Relaxed structures: amorphous Ge5Se51Te44

A learned potential made each cell by melting and quenching, and DFT then relaxed it at 0 K.

A cell of the glass, with its volume free (Ge5Se51Te44), relaxed in r2SCAN+rVV10:
100
Lattice="14.8047 0 0 0 14.8047 0 0 0 14.8047" pbc="T T T"
Se 0.816 1.651 0.023
Te 11.615 5.702 0.134
Se 3.818 6.508 0.486
Te 0.086 14.026 0.477
Te 10.264 1.727 0.925
Te 6.403 11.616 0.983
Se 11.162 12.726 1.014
Te 4.567 0.771 1.203
Te 7.517 5.884 1.168
Se 13.687 9.906 1.347
Te 2.454 10.253 1.292
Se 13.487 4.003 1.619
Te 11.227 10.345 1.878
Se 12.511 1.799 2.019
Te 4.827 3.303 2.442
Se 3.453 12.259 2.502
Te 10.946 6.818 2.7
Se 8.015 12.224 3.008
Te 1.301 13.759 2.96
Te 8.737 3.288 3.145
Se 1.388 6.942 3.179
Te 8.047 0.012 3.309
Te 3.878 7.814 3.285
Se 7.228 8.861 3.448
Te 2.259 3.149 3.458
Te 0.064 10.662 3.481
Te 13.334 5.659 3.567
Se 4.878 5.777 4.329
Se 14.32 1.138 4.515
Se 5.941 0.267 4.701
Se 0.213 8.337 4.705
Te 6.005 10.764 4.812
Te 7.572 6.826 4.909
Se 10.371 3.873 5.027
Se 11.991 12.889 5.163
Te 11.933 0.586 5.572
Se 10.189 7.413 5.65
Se 2.701 3.47 5.941
Se 4.346 9.068 5.882
Se 10.095 9.763 5.898
Se 6.704 3.673 6.289
Se 0.937 12.278 6.592
Se 2.834 1.207 6.703
Ge 8.985 3.059 6.845
Te 0.335 0.732 6.942
Se 13.281 9.636 6.893
Ge 13.355 12.017 6.913
Te 6.556 13.783 6.935
Se 4.156 13.018 7.083
Se 9.271 0.765 7.151
Se 13.071 3.817 7.51
Se 13.128 6.187 7.515
Te 1.072 9.757 7.52
Te 2.679 6.535 7.567
Se 6.231 5.444 7.758
Ge 9.495 10.126 8.192
Te 4.126 10.395 8.295
Se 9.452 12.429 8.438
Se 7.562 8.882 8.796
Se 9.396 4.29 8.876
Te 6.545 0.92 9.045
Te 0.24 6.835 9.047
Se 13.381 12.941 9.1
Ge 11.553 3.433 9.337
Se 3.879 7.856 9.335
Se 11.837 1.099 9.646
Se 5.155 4.314 9.565
Se 0.907 3.734 9.728
Se 11.188 9.466 9.79
Se 0.685 10.199 10.077
Se 0.979 1.391 10.167
Te 2.366 12.162 10.212
Te 4.397 0.326 10.555
Te 11.472 11.864 10.557
Ge 13.657 1.174 11.216
Se 7.504 12.66 11.167
Se 2.367 4.58 11.335
Se 12.122 4.666 11.295
Te 7.631 9.541 11.28
Se 5.634 5.773 11.388
Te 9.151 1.228 11.901
Se 8.57 7.138 12.143
Se 14.027 13.947 12.275
Te 13.16 8.164 12.49
Te 5.768 13.581 12.629
Se 13.268 3.087 12.666
Te 13.269 10.865 12.668
Se 6.13 3.839 12.751
Te 2.213 12.301 12.979
Se 11.037 0.304 13.379
Te 0.838 5.192 13.382
Te 10.543 8.038 13.597
Te 9.611 12.585 13.691
Te 7.183 1.085 13.841
Te 3.137 1.563 13.79
Te 4.149 10.354 13.77
Te 8.394 4.253 13.852
Se 2.113 7.346 13.862
Te 5.973 7.462 14.185
Se 8.271 10.415 14.507

A cell of the glass, with its volume free (Ge5Se51Te44), relaxed in r2SCAN+rVV10:
100
Lattice="14.9684 0 0 0 14.9684 0 0 0 14.9684" pbc="T T T"
Te 2.373 1.425 0.096
Te 9.706 14.651 0.145
Te 13.235 3.688 0.167
Se 4.671 8.889 0.191
Te 8.173 10.663 0.273
Te 6.496 1.881 0.365
Se 1.081 10.801 0.403
Ge 3.383 10.742 0.947
Te 7.567 13.289 1.124
Se 12.8 9.391 1.186
Ge 6.659 5.206 1.64
Se 0.813 7.079 1.644
Se 5.008 3.424 1.671
Se 4.315 14.111 1.784
Te 13.569 13.263 1.862
Ge 0.104 9.296 1.978
Te 12.659 5.762 2.234
Se 8.748 4.256 2.329
Ge 11.273 14.487 2.293
Te 3.361 6.97 2.361
Te 0.091 0.457 2.905
Te 1.191 3.715 2.884
Se 6.282 7.024 3.01
Se 11.558 1.721 3.11
Se 3.914 10.784 3.254
Te 2.702 13.058 3.424
Te 10.964 11.058 3.583
Se 13.897 4.312 3.934
Se 7.228 1.628 3.977
Se 10.136 13.45 4.101
Se 2.848 5.157 4.177
Se 0.028 10.304 4.15
Te 8.912 5.975 4.261
Se 12.362 7.723 4.256
Se 5.47 0.135 4.416
Te 7.153 10.232 4.413
Te 13.205 0.921 4.902
Se 3.762 1.465 5.43
Se 9.559 9.974 5.403
Se 10.637 4.526 5.549
Te 1.201 8.604 5.655
Se 8.663 1.187 5.806
Te 13.839 6.992 6.104
Se 6.898 4.743 6.294
Se 1.306 3.255 6.398
Te 5.877 11.505 6.41
Ge 8.846 3.425 6.691
Se 2.662 12.846 7.086
Te 11.67 12.891 7.119
Se 9.128 12.556 7.324
Te 3.501 0.202 7.646
Se 2.618 6.61 7.624
Se 5.238 9.32 7.679
Te 0.417 1.413 7.901
Te 12.984 3.042 7.87
Te 8.303 7.999 8.01
Se 5.597 3.64 8.064
Te 12.45 8.497 8.108
Te 0.289 12.545 8.182
Se 1.746 4.602 8.36
Te 10.869 1.05 8.498
Se 10.58 6.904 8.655
Se 8.544 14.277 8.931
Se 9.388 3.118 9.016
Te 12.384 11.604 9.448
Se 1.11 8.612 9.474
Se 8.713 10.044 9.492
Se 3.936 10.338 9.458
Te 5.498 5.511 9.754
Te 13.881 4.92 9.853
Se 5.37 12.072 10.204
Se 0.798 13.589 10.428
Se 1.993 6.71 10.812
Se 3.338 1.848 10.87
Te 7.999 5.506 10.883
Se 0.155 9.907 11.187
Se 11.755 13.394 11.199
Se 7.117 1.486 11.3
Te 9.204 13.003 11.268
Te 7.753 9.047 11.649
Se 12.132 5.867 11.654
Te 1.986 11.604 11.692
Te 13.709 2.06 11.939
Te 11.013 1.887 12.076
Te 3.484 4.054 12.115
Te 5.07 0.502 12.245
Te 6.354 11.321 12.518
Te 3.908 8.935 12.711
Se 1.816 7.36 13.032
Se 11.123 9.292 12.973
Te 7.563 3.659 13.127
Te 13.579 6.117 13.678
Se 13.792 0.182 13.835
Se 1.579 3.473 13.821
Se 13.319 9.535 13.807
Te 10.387 11.65 13.825
Se 1.065 14.53 13.816
Se 6.775 5.876 14.337
Te 10.548 3.523 14.395
Se 4.01 12.749 14.741

A cell of the glass, with its volume free (Ge5Se51Te44), relaxed in r2SCAN+rVV10:
100
Lattice="14.8349 0 0 0 14.8349 0 0 0 14.8349" pbc="T T T"
Se 0.948 5.027 0.117
Se 12.757 10.243 0.361
Se 5.539 14.52 0.486
Se 13.362 1.953 0.914
Se 2.258 0.995 1.042
Te 13.209 7.906 1.231
Ge 1.236 13.642 1.192
Se 12.115 13.86 1.161
Te 0.841 9.343 1.309
Te 9.014 11.081 1.359
Se 2.919 11.951 1.512
Se 9.598 2.577 1.85
Se 2.759 7.783 1.927
Se 4.644 3.504 1.958
Te 6.652 5.176 1.987
Se 9.284 7.077 1.994
Ge 0.551 2.162 2.215
Te 11.72 11.592 2.319
Se 1.033 4.492 2.432
Ge 11.841 2.602 2.648
Te 6.624 12.96 2.7
Te 6.154 1.613 2.819
Se 14.617 13.456 2.966
Se 12.428 4.816 3.303
Te 8.464 9.192 3.304
Te 9.389 0.024 3.736
Se 4.669 14.433 3.712
Te 10.103 5.65 4.061
Se 5.659 6.264 4.075
Te 4.778 9.938 4.146
Te 2.8 11.915 4.112
Se 11.662 1.138 4.531
Se 0.431 1.44 4.503
Te 13.935 9.878 4.737
Se 14.631 7.364 4.801
Se 6.743 11.396 4.93
Se 9.862 12.676 5.119
Se 6.805 2.791 5.196
Te 2.267 7.826 5.197
Se 11.559 9.46 5.441
Te 0.723 3.658 5.766
Te 3.588 3.515 5.93
Te 7.497 6.921 5.886
Te 13.603 13.409 6.07
Te 7.555 0.682 6.419
Se 12.041 6.095 6.833
Se 4.347 12.765 6.92
Te 10.349 4.119 6.965
Se 1.957 9.526 7.115
Te 11.077 13.474 7.203
Se 8.032 4.965 7.531
Se 4.091 5.278 7.485
Te 2.397 14.217 7.588
Se 3.655 1.633 7.869
Te 11.427 9.548 8.048
Te 8.86 8.693 8.073
Te 14.699 12.028 8.22
Se 7.727 12.319 8.154
Se 12.779 7.329 8.68
Se 5.398 9.646 8.746
Se 14.812 1.246 8.807
Se 3.228 8.851 8.976
Te 6.385 0.94 9.059
Te 5.442 12.242 9.333
Se 14.455 5.062 9.582
Te 13.833 13.997 10.018
Se 11.908 2.49 10.07
Se 8.674 0.557 10.188
Te 1.822 2.211 10.327
Te 9.207 12.805 10.286
Se 9.936 5.869 10.439
Se 14.423 9.616 10.369
Se 4.927 4.164 10.767
Se 1.358 6.12 10.772
Te 9.625 3.354 10.889
Se 4.774 6.513 11.069
Te 10.494 9.734 11.342
Se 2.66 11.527 11.253
Ge 13.487 3.758 11.353
Te 12.807 11.222 11.726
Te 6.935 7.348 12.139
Te 0.296 7.94 12.209
Te 7.1 11.68 12.216
Se 11.107 13.713 12.306
Se 0.258 2.337 12.37
Ge 10.705 6.093 12.668
Te 2.597 13.585 12.727
Te 3.077 9.485 12.791
Se 4.571 3.232 12.885
Te 6.793 0.078 13.127
Se 12.856 5.159 13.148
Se 6.831 2.694 13.46
Se 10.285 8.322 13.451
Se 0.316 13.294 13.838
Te 9.995 2.552 14.115
Se 9.291 5.06 14.247
Te 5.295 10.704 14.164
Te 9.938 14.106 14.528
Te 3.208 6.254 14.708
Te 6.157 8.032 14.671

A cell of the glass, with its volume free (Ge5Se51Te44), relaxed in r2SCAN+rVV10:
100
Lattice="14.8329 0 0 0 14.8329 0 0 0 14.8329" pbc="T T T"
Te 3.024 5.611 0.138
Se 13.393 5.462 0.233
Te 1.911 14.448 0.477
Te 13.811 2.462 0.595
Te 13.893 14.473 0.849
Te 0.548 6.768 1.116
Te 7.198 10.97 1.212
Te 10.08 14.109 1.273
Se 7.916 7.271 1.501
Te 3.924 8.157 1.487
Se 3.775 3.76 1.561
Te 8.106 4.103 1.746
Se 1.505 12.06 1.732
Te 5.635 1.135 1.841
Te 4.527 11.209 1.884
Te 14.029 9.611 2.438
Te 8.416 1.377 2.577
Se 11.549 2.085 2.572
Se 9.94 7.568 2.705
Se 9.933 9.826 3.448
Se 1.168 4.133 3.71
Te 11.902 4.362 3.709
Se 7.509 13.149 3.665
Se 9.947 13.169 3.686
Se 4.726 14.491 3.742
Se 13.082 7.751 3.857
Ge 0.776 12.668 3.929
Te 3.963 7.039 4.026
Se 0.154 0.155 4.09
Se 13.672 11.36 4.337
Te 6.751 3.98 4.361
Te 6.648 6.724 4.617
Te 12.48 0.056 4.783
Se 8.018 9.976 4.814
Te 3.5 10.144 4.865
Te 2.505 2.475 5.076
Te 14.01 3.818 5.39
Se 0.049 7.832 5.53
Se 2.58 12.54 5.472
Se 5.587 0.739 5.686
Ge 7.068 13.703 5.967
Te 9.715 3.197 6.167
Se 10.081 7.062 6.313
Se 3.999 4.032 6.408
Se 12.331 13.097 6.593
Ge 8.768 8.967 6.823
Se 5.927 12.002 7.186
Se 9.068 14.044 7.241
Te 2.29 9.109 7.324
Te 13.798 6.572 7.422
Se 11.798 2.544 7.597
Se 7.741 2.408 7.689
Se 2.213 4.947 7.763
Se 6.726 8.261 7.849
Se 0.341 12.019 8.023
Te 7.053 4.931 8.089
Se 10.029 10.432 8.196
Se 10.159 6.621 8.63
Se 2.655 1.063 8.722
Te 3.422 6.963 8.707
Te 12.574 14.439 8.842
Se 5.632 13.57 8.917
Se 13.544 8.641 9.035
Ge 11.211 8.661 9.322
Te 2.573 12.105 9.257
Ge 7.957 13.985 9.372
Te 4.661 2.262 9.796
Se 13.588 12.248 9.784
Te 11.649 3.818 9.897
Te 7.036 9.648 10.044
Se 8.105 1.36 10.338
Se 1.969 14.355 10.372
Te 7.056 5.186 10.766
Se 4.662 9.151 10.835
Se 8.657 12.584 11.116
Te 0.686 2.589 11.307
Te 4.344 5.105 11.422
Te 12.859 1.855 11.464
Te 1.222 8.581 11.597
Se 10.403 8.632 11.588
Se 0.85 6.132 11.839
Te 4.581 0.678 12.335
Te 11.401 13.225 12.384
Te 13.067 5.889 12.457
Se 4.679 7.486 12.541
Te 7.739 0.209 12.682
Se 10.228 5.44 12.751
Se 4.17 11.956 12.922
Te 12.357 9.152 13.141
Se 1.872 11.617 13.054
Se 13.856 13.815 13.175
Se 10.213 1.153 13.518
Se 6.263 2.268 13.485
Se 6.777 9.69 13.881
Te 1.455 2.564 14.021
Se 1.464 9.479 14.008
Se 8.392 7.932 14.103
Te 10.888 11.303 14.292
Te 10.305 3.601 14.474
Se 4.687 13.633 14.625

A cell of the glass, with its volume free (Ge5Se51Te44), relaxed in r2SCAN+rVV10:
100
Lattice="14.9131 0 0 0 14.9131 0 0 0 14.9131" pbc="T T T"
Se 13.814 0.455 0.114
Se 6.981 0.655 0.174
Se 4.864 12.252 0.229
Se 2.051 9.267 0.635
Se 10.264 9.466 0.866
Ge 1.556 6.961 1.099
Ge 0.037 10.467 1.099
Se 3.662 5.849 1.161
Se 14.778 1.929 1.721
Se 0.491 12.695 1.867
Te 3.631 1.72 2.133
Te 9.192 2.405 2.176
Se 7.602 11.781 2.161
Se 9.373 14.615 2.222
Te 11.751 11.171 2.428
Se 12.502 4.629 2.511
Te 9.43 5.561 2.482
Te 7.457 9.284 2.465
Se 13.572 9.409 2.752
Se 4.864 9.207 2.995
Se 5.853 4.221 3.338
Se 5.157 0.132 3.422
Se 1.078 7.03 3.413
Se 4.094 12.932 3.377
Se 13.646 13.063 3.395
Te 12.982 2.279 3.485
Se 7.145 6.243 3.512
Te 2.008 4.658 4.135
Te 7.52 2.621 4.387
Se 12.677 6.221 4.372
Te 1.214 0.206 4.748
Te 9.778 14.452 4.756
Se 4.834 10.18 5.133
Te 10.201 5.972 5.296
Te 2.622 12.912 5.49
Se 8.378 10.352 5.559
Se 7.412 14.166 5.732
Te 2.952 2.107 5.866
Se 0.52 9.313 5.888
Te 14.866 4.814 6.139
Te 13.579 11.965 6.317
Te 10.782 2.74 6.448
Te 4.18 8.108 6.523
Te 13.129 14.714 6.526
Te 13.2 8.101 6.79
Se 10.292 9.758 6.785
Ge 7.655 12.135 6.959
Se 5.869 3.33 7.311
Se 1.494 3.261 7.625
Te 7.205 5.497 7.648
Se 2.105 9.212 7.613
Se 12.657 3.873 7.763
Te 10.747 0.316 7.886
Se 5.501 11.893 7.938
Te 11.092 6.335 8.196
Se 9.33 8.306 8.392
Se 6.681 1.482 8.612
Se 9.261 12.201 8.745
Se 12.902 11.412 8.796
Se 3.693 5.493 9.041
Te 5.714 9.442 9.033
Te 14.705 0.965 9.135
Te 14.76 8.066 9.553
Te 3.248 0.068 10.021
Te 5.912 6.411 10.028
Te 7.522 13.589 10.078
Se 14.601 12.198 10.195
Se 0.071 4.907 10.371
Se 9.604 3.615 10.462
Se 5.337 1.431 10.583
Se 3.833 12.566 10.733
Te 12.07 2.863 10.948
Ge 2.235 5.78 10.921
Te 12.468 8.824 10.919
Se 13.708 14.236 10.927
Te 0.4 2.534 11.407
Te 1.895 8.272 11.527
Te 7.05 10.255 11.494
Se 8.545 8.254 11.667
Te 9.446 14.643 11.846
Te 8.447 2.261 12.287
Te 11.78 6.639 12.448
Se 10.618 11.284 12.389
Se 2.27 12.005 12.4
Se 3.014 4.25 12.609
Se 4.606 7.8 12.667
Se 12.084 3.565 13.413
Se 14.231 10.551 13.735
Te 12.48 12.396 13.661
Te 6.579 13.459 13.659
Ge 4.392 5.744 13.815
Se 6.55 4.732 14.129
Te 8.037 6.973 14.056
Se 2.84 13.194 14.337
Te 4.89 1.968 14.5
Te 11.508 1.361 14.558
Se 0.133 5.729 14.578
Te 9.013 11.478 14.694
Te 12.876 7.108 14.909
Te 6.096 8.742 14.86

A cell of the glass, with its volume free (Ge5Se51Te44), relaxed in r2SCAN+rVV10:
100
Lattice="14.9212 0 0 0 14.9212 0 0 0 14.9212" pbc="T T T"
Te 11.5 14.123 0.041
Te 5.517 10.569 0.468
Se 0.171 11.481 0.676
Se 9.911 12.283 0.785
Te 14.549 2.43 0.923
Te 14.692 14.469 0.921
Se 7.501 9.03 1.002
Te 11.604 10.309 1.388
Se 2.313 14.581 1.444
Se 6.126 12.92 1.53
Ge 8.306 1.675 1.658
Se 9.234 3.824 1.724
Te 2.475 4.61 1.671
Te 14.59 7.947 1.847
Te 3.888 6.946 2.157
Se 10.16 0.343 2.518
Te 2.514 10.681 2.611
Te 4.473 2.856 2.663
Te 9.628 6.915 2.767
Se 6.758 1.028 3.35
Se 10.846 9.13 3.472
Te 10.718 2.558 3.787
Se 14.025 6.247 3.756
Ge 5.874 12.101 3.754
Se 8.049 11.216 3.923
Se 13.589 0.471 4.012
Se 0.101 2.38 3.976
Se 14.163 12.162 3.98
Se 4.536 10.148 4.176
Te 1.769 12.806 4.186
Se 14.011 9.885 4.536
Te 7.905 6.897 4.934
Te 2.281 1.577 5.025
Se 4.921 13.75 5.135
Te 8.099 2.389 5.264
Se 3.143 5.462 5.481
Se 11.98 0.871 5.693
Te 0.706 6.504 5.671
Se 7.781 10.501 6.152
Te 11.162 12.232 6.202
Te 4.305 7.485 6.502
Te 0.627 9.774 6.656
Te 5.621 1.991 6.91
Te 12.634 4.015 6.944
Se 9.478 6.479 6.854
Te 8.649 12.815 7.103
Te 3.938 12.009 7.187
Se 0.845 13.656 7.345
Te 9.832 3.901 7.435
Se 11.631 9.91 7.364
Te 1.619 2.378 7.675
Se 14.35 11.754 7.776
Se 9.43 0.862 7.976
Se 6.658 4.157 7.997
Te 14.334 0.745 8.134
Te 12.859 6.263 8.571
Se 3.85 14.098 8.711
Te 6.294 14.876 8.767
Te 9.722 9.281 8.894
Te 4.129 6.73 9.147
Se 2.53 10.724 9.147
Se 1.517 6.804 9.165
Se 6.48 9.92 9.307
Se 12.187 13.442 9.358
Ge 10.384 0.059 9.918
Se 0.675 3.438 10.292
Se 6.566 3.814 10.297
Te 3.948 3.553 10.378
Se 7.74 12.438 10.507
Te 4.385 9.646 10.587
Se 12.392 5.058 10.725
Se 14.365 9.958 10.83
Se 10.102 5.657 11.133
Te 10.528 10.558 11.211
Se 0.37 14.658 11.297
Se 11.676 1.411 11.428
Ge 12.941 14.306 11.458
Te 0.84 6.444 11.579
Se 8.958 14.212 11.631
Te 3.934 1.147 11.75
Se 4.542 12.039 11.846
Se 12.403 8.984 11.863
Ge 0.504 1.995 12.124
Se 7.437 7.729 12.345
Se 0.951 8.954 12.314
Se 6.718 11.752 12.614
Te 4.077 5.962 12.907
Se 12.561 12.641 13.091
Se 13.602 2.736 13.447
Te 10.147 4.776 13.507
Se 2.387 2.025 13.571
Se 1.275 12.002 13.618
Te 6.719 5.571 13.707
Se 8.754 8.863 13.92
Se 7.25 1.13 14.539
Te 3.471 8.111 14.599
Te 3.404 13.073 14.571
Te 11.431 6.945 14.654
Te 14.116 6.041 14.844
Te 5.4 2.902 14.9
